Relaxed structures from a DFT study of O on P's site at the intrinsic stacking fault on (111) in GaP (F-43m)

They can include metastable forms, forms that only their symmetry keeps from distorting, and reference structures, such as a clean host or a free molecule. Many lattices were held, and may come from another functional. Learned potentials proposed many of the starting structures, and made any amorphous part.

A periodic cell with the fault and a point defect at one site (96 Ga, 1 O and 95 P atoms, charge +1), relaxed in r2SCAN:
192
Lattice="11.5961 -6.695 0 0 13.3901 0 0 0 25.2799" pbc="T T T"
Ga 0.086 0.051 0.214
O 0.307 0.178 2.228
P 9.711 -3.442 2.343
P 3.841 0.02 2.331
P 7.73 -0.043 2.349
P 11.586 -0.006 2.346
P 1.936 3.318 2.331
P 5.801 3.35 2.347
P 9.661 3.306 2.337
P 3.827 6.717 2.349
P 7.693 6.715 2.337
P 5.787 10.039 2.346
P 1.874 10.132 2.344
Ga 1.793 -0.95 3.021
Ga 0.073 2.029 3.022
Ga 9.682 -1.173 3.142
Ga 5.766 -1.126 3.142
Ga 3.874 2.238 3.138
Ga 1.907 5.558 3.142
Ga 3.824 8.973 3.142
Ga 7.727 -4.446 3.156
Ga 7.703 2.189 3.153
Ga 5.746 5.578 3.153
Ga 0.012 8.917 3.156
Ga 9.346 5.397 3.267
P 11.589 -4.539 5.416
P 1.863 12.307 5.416
P 5.772 -1.12 5.501
P 9.647 -1.139 5.499
P 3.85 2.223 5.503
P 7.715 2.212 5.512
P 11.581 2.215 5.511
P 1.915 5.56 5.501
P 5.772 5.577 5.512
P 9.651 5.573 5.544
P 3.835 8.926 5.5
P 7.708 8.924 5.511
Ga 11.58 -2.28 6.245
Ga 3.814 11.17 6.245
Ga 9.646 -5.562 6.294
Ga 7.705 -2.235 6.301
Ga 1.916 1.107 6.301
Ga 5.774 1.106 6.305
Ga 9.651 1.094 6.3
Ga 3.843 4.449 6.304
Ga 7.683 4.437 6.314
Ga 1.916 7.792 6.301
Ga 5.771 7.813 6.3
Ga 0.005 11.137 6.294
P 11.582 -2.262 8.623
P 3.831 11.163 8.623
P 7.714 -2.236 8.66
P 1.92 1.11 8.659
P 5.784 1.109 8.664
P 9.652 1.103 8.659
P 3.851 4.457 8.664
P 7.718 4.457 8.668
P 11.585 4.46 8.653
P 1.919 7.8 8.66
P 5.78 7.809 8.659
P 9.654 7.805 8.653
Ga 11.585 -0.025 9.439
Ga 5.77 10.047 9.439
Ga 9.65 -3.353 9.453
Ga 3.85 -0.008 9.456
Ga 7.717 -0.006 9.461
Ga 1.917 3.34 9.456
Ga 5.781 3.339 9.463
Ga 9.656 3.337 9.454
Ga 3.852 6.688 9.461
Ga 7.717 6.696 9.453
Ga 11.587 6.691 9.457
Ga 1.92 10.036 9.453
P 9.656 -3.35 11.828
P 3.856 -0.006 11.831
P 7.723 -0.002 11.834
P 11.589 -0.011 11.819
P 1.922 3.344 11.831
P 5.791 3.344 11.836
P 9.658 3.344 11.829
P 3.858 6.692 11.834
P 7.724 6.693 11.829
P 11.588 6.692 11.831
P 1.926 10.039 11.829
P 5.784 10.043 11.82
Ga 7.72 -2.236 12.624
Ga 11.588 -2.235 12.635
Ga 1.925 1.113 12.629
Ga 5.789 1.111 12.631
Ga 9.661 1.111 12.626
Ga 3.856 4.46 12.631
Ga 7.725 4.461 12.63
Ga 11.59 4.46 12.628
Ga 1.922 7.806 12.624
Ga 5.791 7.812 12.626
Ga 9.657 7.809 12.628
Ga 3.858 11.155 12.635
P 9.664 -5.578 15.006
P 3.868 -2.234 15.013
P 7.73 -2.233 15.003
P 11.594 -2.227 15.013
P 1.932 1.116 15.007
P 5.796 1.115 15.008
P 9.664 1.118 15.005
P 3.863 4.463 15.007
P 7.73 4.464 15.009
P 1.93 7.812 15.004
P 5.799 7.812 15.005
P 0.001 11.159 15.006
Ga 5.803 -3.35 15.805
Ga 9.663 -3.347 15.799
Ga 0 0.001 15.797
Ga 3.864 0 15.8
Ga 7.731 0 15.793
Ga 1.931 3.348 15.8
Ga 5.796 3.347 15.798
Ga 9.665 3.35 15.798
Ga 0 6.702 15.805
Ga 3.865 6.697 15.793
Ga 7.733 6.697 15.798
Ga 1.932 10.043 15.8
P 5.813 -3.351 18.176
P 9.669 -3.343 18.17
P 0.005 0.004 18.167
P 3.868 0.001 18.17
P 7.735 0.003 18.161
P 5.797 3.348 18.167
P 1.934 3.351 18.17
P 9.669 3.354 18.169
P 0.004 6.711 18.176
P 3.869 6.699 18.161
P 7.738 6.698 18.169
P 1.938 10.047 18.17
Ga 7.735 2.235 18.945
Ga 5.802 5.583 18.945
Ga 7.749 -4.467 18.974
Ga 1.935 -1.113 18.957
Ga 5.805 -1.115 18.95
Ga 9.669 -1.109 18.951
Ga 0.003 2.233 18.957
Ga 3.864 2.232 18.959
Ga 1.936 5.585 18.95
Ga 9.672 5.585 18.958
Ga 0.005 8.946 18.974
Ga 3.874 8.93 18.951
P 1.94 -1.11 21.333
P 5.808 -1.115 21.321
P 9.672 -1.106 21.322
P 0.008 2.236 21.333
P 3.865 2.232 21.335
P 7.738 2.236 21.315
P 1.938 5.589 21.321
P 5.804 5.585 21.315
P 9.674 5.586 21.336
P 3.877 8.931 21.322
P 7.764 -4.472 21.356
P 0.009 8.962 21.356
Ga 3.876 -2.228 22.107
Ga 7.743 -2.228 22.107
Ga 1.928 1.114 22.124
Ga 5.808 1.119 22.099
Ga 9.673 1.127 22.106
Ga 0.007 4.472 22.107
Ga 3.872 4.472 22.099
Ga 7.735 4.467 22.096
Ga 1.941 7.821 22.107
Ga 5.811 7.815 22.106
Ga 9.705 -5.592 22.162
Ga 0.009 11.202 22.162
P 3.87 -2.227 24.477
P 7.74 -2.226 24.476
P 1.949 1.126 24.51
P 5.819 1.122 24.469
P 9.676 1.126 24.478
P 0.006 4.467 24.477
P 3.881 4.48 24.469
P 7.732 4.465 24.468
P 1.941 7.818 24.476
P 5.813 7.818 24.478
P 9.727 -5.6 24.572
P 0.013 11.225 24.572
Ga 3.893 0.011 25.249
Ga 1.955 3.368 25.249
Ga 9.666 3.363 25.242
Ga 7.745 6.692 25.242
Ga 5.805 -3.339 25.257
Ga 9.665 -3.343 25.263
Ga 7.744 0.004 25.261
Ga 5.801 3.35 25.257
Ga 0.01 6.698 25.257
Ga 3.875 6.706 25.261
Ga 1.936 10.044 25.263

A periodic cell with the fault and a point defect at one site (96 Ga, 1 O and 95 P atoms, charge +1), relaxed in r2SCAN:
192
Lattice="11.5961 -6.695 0 0 13.3901 0 0 0 25.2799" pbc="T T T"
Ga 0.002 -0.001 0.176
P 9.689 -3.418 2.34
P 5.789 -3.343 2.344
P 3.796 0.013 2.339
P 1.911 3.277 2.34
P 5.81 3.352 2.344
P 9.713 3.4 2.34
P 0.001 6.681 2.345
P 7.803 6.708 2.339
P 1.886 10.095 2.339
O 0.001 -0.002 2.351
P 7.732 -0.001 2.352
P 3.867 6.693 2.352
Ga 7.722 -4.458 3.14
Ga 9.678 -1.151 3.142
Ga 5.764 -1.112 3.142
Ga 1.783 -1.03 3.076
Ga 0.002 2.052 3.075
Ga 3.878 2.237 3.14
Ga 7.754 2.258 3.142
Ga 1.921 5.544 3.142
Ga 5.835 5.583 3.142
Ga 9.815 5.665 3.076
Ga 0.002 8.913 3.141
Ga 3.845 8.953 3.142
P 1.883 -1.088 5.448
P 0.001 2.172 5.447
P 9.715 5.607 5.448
P 7.73 -4.464 5.502
P 5.791 -1.109 5.498
P 9.661 -1.128 5.499
P 3.868 2.232 5.502
P 7.742 2.232 5.499
P 1.937 5.567 5.499
P 5.807 5.586 5.499
P 0.001 8.923 5.502
P 3.856 8.928 5.499
Ga 9.66 -5.578 6.3
Ga 3.846 -2.221 6.25
Ga 7.724 -2.234 6.294
Ga 1.938 1.117 6.3
Ga 5.802 1.122 6.294
Ga 9.669 1.108 6.294
Ga 0.001 4.438 6.251
Ga 3.874 4.461 6.294
Ga 7.753 4.474 6.25
Ga 1.929 7.803 6.294
Ga 5.796 7.817 6.294
Ga 0.001 11.152 6.3
P 3.848 -2.222 8.625
P 0.001 4.442 8.626
P 7.75 4.473 8.625
P 9.665 -5.58 8.657
P 7.727 -2.231 8.654
P 1.933 1.115 8.657
P 5.802 1.119 8.654
P 9.665 1.111 8.655
P 3.871 4.464 8.654
P 1.932 7.806 8.654
P 5.796 7.814 8.654
P 0.001 11.159 8.657
Ga 5.786 -3.34 9.438
Ga 9.663 -3.347 9.449
Ga 3.868 0.001 9.449
Ga 1.936 3.348 9.45
Ga 9.665 3.345 9.449
Ga 5.812 3.355 9.438
Ga 0.001 6.68 9.438
Ga 7.731 6.696 9.449
Ga 1.933 10.041 9.449
Ga 0.001 0 9.456
Ga 7.732 0 9.454
Ga 3.866 6.695 9.454
P 5.794 -3.344 11.818
P 9.665 -3.346 11.825
P 0.001 0.001 11.83
P 3.867 0 11.825
P 7.732 0.001 11.828
P 1.933 3.349 11.826
P 9.664 3.349 11.825
P 5.805 3.351 11.818
P 0.001 6.689 11.818
P 3.867 6.696 11.828
P 7.732 6.695 11.825
P 1.935 10.044 11.825
Ga 9.664 -5.578 12.624
Ga 3.866 -2.231 12.629
Ga 7.729 -2.232 12.621
Ga 1.935 1.117 12.624
Ga 5.799 1.12 12.621
Ga 9.667 1.115 12.621
Ga 0.001 4.464 12.629
Ga 3.87 4.463 12.621
Ga 7.732 4.464 12.629
Ga 1.931 7.81 12.621
Ga 5.799 7.815 12.621
Ga 0.001 11.158 12.624
P 9.666 -5.578 15.003
P 3.87 -2.231 15.009
P 7.733 -2.232 15.001
P 1.935 1.118 15.003
P 5.799 1.118 15.001
P 9.667 1.118 15.001
P 0.002 4.468 15.009
P 3.868 4.463 15.001
P 7.731 4.464 15.009
P 1.934 7.813 15.001
P 5.802 7.813 15.001
P 0.002 11.16 15.003
Ga 5.805 -3.349 15.799
Ga 9.666 -3.347 15.796
Ga 0.003 0.002 15.792
Ga 3.868 0.002 15.796
Ga 7.733 0.002 15.789
Ga 1.936 3.349 15.796
Ga 5.796 3.346 15.799
Ga 9.667 3.349 15.796
Ga 0.003 6.702 15.799
Ga 3.868 6.697 15.789
Ga 7.734 6.697 15.796
Ga 1.935 10.044 15.796
P 5.81 -3.352 18.171
P 9.668 -3.346 18.167
P 0.003 0.001 18.163
P 3.868 0 18.167
P 7.734 0.001 18.159
P 1.934 3.349 18.167
P 5.792 3.343 18.171
P 9.666 3.35 18.167
P 0.003 6.707 18.171
P 3.868 6.696 18.158
P 7.735 6.695 18.167
P 1.936 10.045 18.167
Ga 5.803 -1.117 18.947
Ga 9.667 -1.112 18.948
Ga 7.731 2.232 18.948
Ga 1.935 5.583 18.948
Ga 5.799 5.578 18.947
Ga 3.871 8.927 18.947
Ga 7.745 -4.469 18.967
Ga 1.934 -1.114 18.952
Ga 0.003 2.23 18.952
Ga 3.858 2.227 18.967
Ga 9.669 5.582 18.952
Ga 0.003 8.94 18.968
P 7.753 -4.475 21.349
P 1.936 -1.116 21.33
P 5.804 -1.119 21.318
P 9.667 -1.112 21.319
P 0.003 2.232 21.33
P 3.849 2.221 21.35
P 7.73 2.23 21.319
P 1.935 5.583 21.319
P 5.798 5.576 21.318
P 9.667 5.579 21.33
P 0.003 8.949 21.35
P 3.873 8.925 21.318
Ga 9.695 -5.595 22.141
Ga 3.873 -2.235 22.103
Ga 7.738 -2.232 22.106
Ga 1.908 1.1 22.142
Ga 5.799 1.112 22.106
Ga 9.665 1.12 22.106
Ga 0.003 4.468 22.103
Ga 3.864 4.463 22.106
Ga 7.73 4.461 22.103
Ga 1.938 7.815 22.106
Ga 5.804 7.807 22.106
Ga 0.003 11.191 22.141
P 9.695 -5.597 24.548
P 3.868 -2.233 24.473
P 7.733 -2.232 24.476
P 1.906 1.098 24.549
P 5.802 1.115 24.476
P 9.665 1.114 24.477
P 0.002 4.462 24.473
P 3.868 4.463 24.476
P 7.734 4.462 24.473
P 1.936 7.809 24.476
P 5.8 7.809 24.476
P 0.003 11.191 24.549
Ga 5.8 -3.348 25.257
Ga 9.663 -3.343 25.258
Ga 3.874 -0.002 25.257
Ga 7.733 -0.001 25.266
Ga 5.801 3.347 25.257
Ga 9.663 3.342 25.258
Ga 1.938 3.352 25.258
Ga 0.003 6.693 25.257
Ga 3.868 6.694 25.266
Ga 7.728 6.693 25.257
Ga 1.939 10.037 25.257

A periodic cell with the fault and a point defect at one site (96 Ga, 1 O and 95 P atoms, charge +1), relaxed in r2SCAN:
192
Lattice="11.5961 -6.695 0 0 13.3901 0 0 0 25.2799" pbc="T T T"
Ga -0.001 13.283 0.216
O -0.001 13.026 2.229
P 5.796 -3.343 2.346
P 9.627 -3.331 2.338
P 3.758 -0.001 2.344
P 7.692 0.016 2.349
P 1.968 3.364 2.337
P 5.798 3.352 2.346
P 9.691 3.352 2.331
P -0.001 6.684 2.347
P 3.903 6.711 2.349
P 7.837 6.694 2.344
P 1.904 10.047 2.331
Ga 9.876 5.61 3.022
Ga 1.719 12.305 3.022
Ga 5.737 -1.11 3.142
Ga 7.737 2.258 3.142
Ga 5.858 5.585 3.142
Ga 0 8.909 3.138
Ga 3.859 8.953 3.142
Ga 9.638 -1.076 3.153
Ga 3.88 2.22 3.156
Ga 1.957 5.619 3.153
Ga 7.715 8.915 3.156
Ga -0.001 2.593 3.267
P 1.869 -1.077 5.417
P 9.726 5.618 5.417
P 7.722 -4.448 5.51
P 5.784 -1.095 5.499
P 9.653 -1.098 5.511
P -0.001 2.241 5.545
P 3.873 2.247 5.511
P 7.739 2.251 5.501
P 1.942 5.597 5.511
P 5.811 5.599 5.499
P -0.001 8.939 5.503
P 3.856 8.946 5.501
Ga 3.83 -2.199 6.244
Ga 7.766 4.496 6.245
Ga 7.716 -2.215 6.3
Ga 1.954 1.118 6.294
Ga 5.807 1.134 6.301
Ga 9.666 1.137 6.305
Ga -0.001 4.514 6.314
Ga 3.879 4.48 6.3
Ga 1.929 7.832 6.305
Ga 5.788 7.829 6.301
Ga 9.641 7.813 6.294
Ga 0 11.172 6.302
P 3.844 -2.209 8.622
P 7.751 4.486 8.622
P 9.665 -5.573 8.654
P 7.724 -2.219 8.659
P 1.931 1.122 8.654
P 5.801 1.128 8.66
P 9.663 1.128 8.664
P 0 4.474 8.669
P 3.872 4.476 8.659
P 1.932 7.822 8.664
P 5.794 7.823 8.66
P 0 11.169 8.66
Ga 5.781 -3.329 9.438
Ga 5.815 3.366 9.439
Ga 9.656 -3.34 9.454
Ga 0 0.007 9.458
Ga 3.866 0.01 9.453
Ga 7.731 0.011 9.461
Ga 1.939 3.355 9.453
Ga 9.663 3.361 9.457
Ga 0 6.711 9.463
Ga 3.865 6.706 9.461
Ga 7.73 6.705 9.453
Ga 1.933 10.056 9.457
P 5.791 -3.339 11.819
P 9.662 -3.345 11.829
P 0 0.005 11.832
P 3.866 0.004 11.829
P 7.731 0.004 11.834
P 1.934 3.35 11.829
P 5.805 3.356 11.819
P 9.662 3.355 11.832
P 0 6.699 11.836
P 3.865 6.699 11.834
P 7.73 6.699 11.829
P 1.934 10.049 11.832
Ga 9.662 -5.576 12.629
Ga 3.865 -2.227 12.635
Ga 7.726 -2.23 12.625
Ga 1.934 1.119 12.629
Ga 5.798 1.124 12.624
Ga 9.663 1.122 12.631
Ga 0 4.465 12.63
Ga 3.87 4.465 12.625
Ga 7.731 4.469 12.634
Ga 1.933 7.816 12.631
Ga 5.798 7.819 12.624
Ga 0 11.162 12.63
P 3.87 -2.235 15.013
P 7.732 -2.236 15.004
P 1.933 1.111 15.007
P 5.797 1.114 15.003
P 9.664 1.115 15.008
P 0.001 4.46 15.009
P 3.866 4.459 15.004
P 7.728 4.46 15.013
P 1.934 7.81 15.008
P 5.8 7.809 15.003
P 9.664 7.807 15.006
P 0.001 11.156 15.008
Ga 9.664 -3.353 15.798
Ga 3.866 -0.003 15.8
Ga 7.73 -0.003 15.793
Ga 1.934 3.342 15.798
Ga 5.793 3.341 15.805
Ga 9.664 3.346 15.801
Ga 0.001 6.694 15.798
Ga 3.867 6.691 15.793
Ga 7.731 6.693 15.8
Ga 1.934 10.041 15.801
Ga 5.804 10.036 15.804
Ga 0.001 13.386 15.798
P 9.666 -3.36 18.169
P 3.866 -0.011 18.17
P 7.73 -0.009 18.161
P 1.931 3.335 18.169
P 5.788 3.332 18.176
P 9.663 3.341 18.171
P 0.001 6.691 18.167
P 3.867 6.686 18.161
P 7.731 6.684 18.17
P 1.934 10.036 18.171
P 5.809 10.027 18.176
P 0.001 13.38 18.168
Ga 9.664 -1.126 18.945
Ga 1.933 5.569 18.945
Ga 5.801 -1.128 18.951
Ga 0.001 2.218 18.959
Ga 3.853 2.213 18.974
Ga 7.728 2.221 18.95
Ga 5.796 5.567 18.951
Ga 9.665 5.572 18.958
Ga 0.001 8.923 18.959
Ga 3.869 8.916 18.95
Ga 7.744 8.908 18.974
Ga 1.932 12.267 18.958
P 5.802 -1.134 21.322
P 9.662 -1.13 21.315
P 0 2.214 21.337
P 7.726 2.217 21.321
P 1.934 5.565 21.315
P 5.795 5.561 21.322
P 9.665 5.564 21.334
P 0 8.921 21.335
P 3.871 8.912 21.321
P 1.932 12.259 21.334
P 3.84 2.201 21.357
P 7.756 8.896 21.356
Ga 7.735 -2.25 22.106
Ga 5.794 1.098 22.107
Ga 9.661 1.1 22.099
Ga 3.862 4.445 22.106
Ga 7.727 4.447 22.107
Ga 0 4.453 22.096
Ga 1.936 7.795 22.099
Ga 5.803 7.793 22.107
Ga 3.87 11.142 22.107
Ga 0 11.157 22.124
Ga 1.9 1.081 22.163
Ga 9.697 7.776 22.163
P 7.732 -2.254 24.478
P 5.797 1.098 24.477
P 9.657 1.088 24.469
P 3.863 4.441 24.478
P 7.732 4.45 24.477
P -0.001 4.455 24.468
P 1.938 7.783 24.469
P 5.799 7.793 24.477
P 0 11.132 24.51
P 3.864 11.145 24.477
P 1.881 1.064 24.573
P 9.714 7.76 24.573
Ga 9.674 -3.364 25.242
Ga 1.921 3.331 25.242
Ga 9.658 3.312 25.25
Ga 1.938 10.007 25.25
Ga 3.867 -0.011 25.264
Ga 7.727 -0.02 25.261
Ga 5.801 3.331 25.257
Ga 0 6.686 25.256
Ga 3.869 6.675 25.261
Ga 7.729 6.685 25.263
Ga 5.795 10.026 25.257

A periodic cell with the fault and a point defect at one site (96 Ga, 1 O and 95 P atoms, charge +1), relaxed in r2SCAN:
192
Lattice="11.5961 -6.695 0 0 13.3901 0 0 0 25.2799" pbc="T T T"
P 5.788 -3.342 2.343
P 9.664 -3.347 2.347
P 0.034 0.021 2.345
P 3.83 0.021 2.346
P 7.722 0.008 2.343
P 11.594 -0.009 2.343
P 1.932 3.309 2.345
P 5.797 3.348 2.347
P 9.673 3.353 2.342
P 3.867 6.686 2.342
P 7.738 6.703 2.342
P 1.932 10.045 2.346
Ga 7.728 -4.455 3.135
Ga 5.786 -1.107 3.115
Ga 9.657 -1.116 3.135
Ga 7.733 2.24 3.135
Ga 1.933 5.567 3.114
Ga 5.805 5.579 3.135
Ga 9.675 5.588 3.114
Ga 0.004 8.923 3.135
Ga 3.861 8.923 3.135
Ga 11.591 -4.459 3.166
Ga 3.87 2.236 3.166
Ga 1.932 12.27 3.166
P 7.728 -4.46 5.498
P 11.594 -4.461 5.519
P 5.789 -1.109 5.485
P 9.66 -1.114 5.498
P 3.869 2.234 5.52
P 7.735 2.235 5.498
P 1.933 5.568 5.485
P 5.803 5.581 5.498
P 9.674 5.586 5.484
P 0.001 8.923 5.498
P 3.865 8.923 5.498
P 1.933 12.272 5.52
Ga 7.724 -2.227 6.282
Ga 11.595 -2.226 6.293
Ga 1.933 1.116 6.301
Ga 5.804 1.116 6.293
Ga 9.664 1.116 6.29
Ga 3.869 4.469 6.293
Ga 7.739 4.468 6.282
Ga 11.594 4.46 6.293
Ga 1.933 7.803 6.282
Ga 5.799 7.812 6.29
Ga 9.659 7.811 6.293
Ga 3.869 11.155 6.293
P 7.728 -2.23 8.649
P 7.735 4.465 8.649
P 1.934 7.807 8.649
P 3.869 -2.233 8.656
P 1.934 1.116 8.662
P 5.802 1.115 8.656
P 9.665 1.116 8.655
P 0.001 4.466 8.656
P 3.867 4.466 8.656
P 5.799 7.811 8.655
P 9.662 7.81 8.656
P -0.001 11.157 8.656
Ga 5.801 -3.348 9.449
Ga 9.662 -3.346 9.443
Ga 0 -0.001 9.449
Ga 3.869 -0.001 9.449
Ga 7.734 -0.001 9.449
Ga 1.934 3.35 9.449
Ga 5.802 3.349 9.444
Ga 9.663 3.347 9.449
Ga 0.001 6.697 9.449
Ga 3.867 6.697 9.449
Ga 7.731 6.694 9.449
Ga 1.934 10.039 9.443
P 5.801 -3.348 11.827
P 9.664 -3.347 11.823
P 0 -0.001 11.827
P 3.868 -0.001 11.827
P 7.733 -0.001 11.827
P 1.934 3.348 11.827
P 5.8 3.348 11.823
P 9.664 3.347 11.827
P 0.001 6.696 11.827
P 3.866 6.696 11.827
P 7.731 6.694 11.827
P 1.934 10.041 11.823
Ga 9.663 -5.579 12.618
Ga 7.732 -2.233 12.621
Ga 1.934 1.115 12.615
Ga 5.8 1.116 12.618
Ga 9.664 1.115 12.62
Ga 0 4.464 12.618
Ga 3.868 4.464 12.618
Ga 7.731 4.462 12.621
Ga 1.934 7.811 12.621
Ga 5.799 7.81 12.62
Ga 0.001 11.156 12.618
Ga 3.867 11.156 12.618
P 9.661 -5.579 14.999
P 7.732 -2.232 15.002
P 1.933 1.116 14.996
P 5.802 1.116 15
P 9.664 1.116 15
P -0.001 4.466 14.999
P 3.868 4.466 14.999
P 7.731 4.463 15.002
P 1.933 7.811 15.002
P 5.799 7.811 15
P 0 11.156 14.999
P 3.867 11.156 14.999
Ga 5.8 -3.349 15.788
Ga 9.665 -3.348 15.785
Ga -0.001 -0.001 15.775
Ga 3.868 -0.001 15.775
Ga 7.734 0 15.789
Ga 1.934 3.349 15.775
Ga 5.799 3.347 15.785
Ga 9.663 3.346 15.789
Ga 0 6.697 15.788
Ga 3.867 6.697 15.789
Ga 7.729 6.695 15.789
Ga 1.934 10.043 15.785
P 3.871 -0.003 18.149
P 1.932 3.355 18.149
P 11.59 6.692 18.149
P 5.801 -3.349 18.16
P 9.657 -3.344 18.16
P 7.734 -0.001 18.16
P 9.66 3.345 18.16
P 5.803 3.351 18.16
P -0.001 6.7 18.16
P 3.866 6.7 18.16
P 7.726 6.694 18.16
P 1.932 10.037 18.16
Ga 11.595 -4.462 18.906
Ga 1.932 -1.116 18.907
Ga 5.804 -1.119 18.94
Ga 3.866 2.233 18.907
Ga 1.932 5.587 18.94
Ga 9.657 5.576 18.94
Ga 9.668 -1.113 18.952
Ga 7.73 2.227 18.952
Ga 11.591 2.235 18.952
Ga 5.793 5.582 18.952
Ga 3.87 8.93 18.952
Ga 7.731 8.922 18.951
P 7.733 -4.466 21.324
P 11.566 -4.445 21.308
P 5.804 -1.119 21.311
P 9.668 -1.115 21.324
P 3.893 2.25 21.308
P 7.726 2.229 21.324
P 11.593 2.237 21.324
P 1.931 5.589 21.31
P 5.792 5.579 21.324
P 9.655 5.576 21.31
P 3.866 8.933 21.324
P 1.932 12.242 21.308
Ga 1.932 1.117 21.756
Ga 3.886 -2.23 22.117
Ga 7.736 -2.233 22.11
Ga 5.807 1.098 22.117
Ga 9.662 1.117 22.118
Ga 0.01 4.483 22.117
Ga 3.853 4.483 22.117
Ga 7.724 4.462 22.11
Ga 11.574 4.465 22.116
Ga 1.932 7.818 22.11
Ga 5.797 7.812 22.118
Ga 9.652 7.793 22.116
P 9.766 -5.568 24.476
P 7.716 -2.222 24.473
P 3.804 -2.145 24.476
P 5.693 1.127 24.476
P 9.663 1.118 24.482
P 0.043 4.37 24.476
P 3.82 4.371 24.476
P 7.743 4.473 24.473
P 1.932 7.797 24.473
P 5.797 7.813 24.482
P 0.059 11.245 24.476
O 1.931 1.117 24.831
Ga 5.761 -3.309 25.265
Ga 9.653 -3.341 25.262
Ga 7.68 0.015 25.265
Ga 0.211 0.124 25.271
Ga 3.652 0.125 25.272
Ga 1.932 3.104 25.272
Ga 5.806 3.354 25.262
Ga 9.699 3.387 25.264
Ga 0.013 6.647 25.264
Ga 3.851 6.647 25.264
Ga 7.78 6.709 25.264
Ga 1.932 10.033 25.262
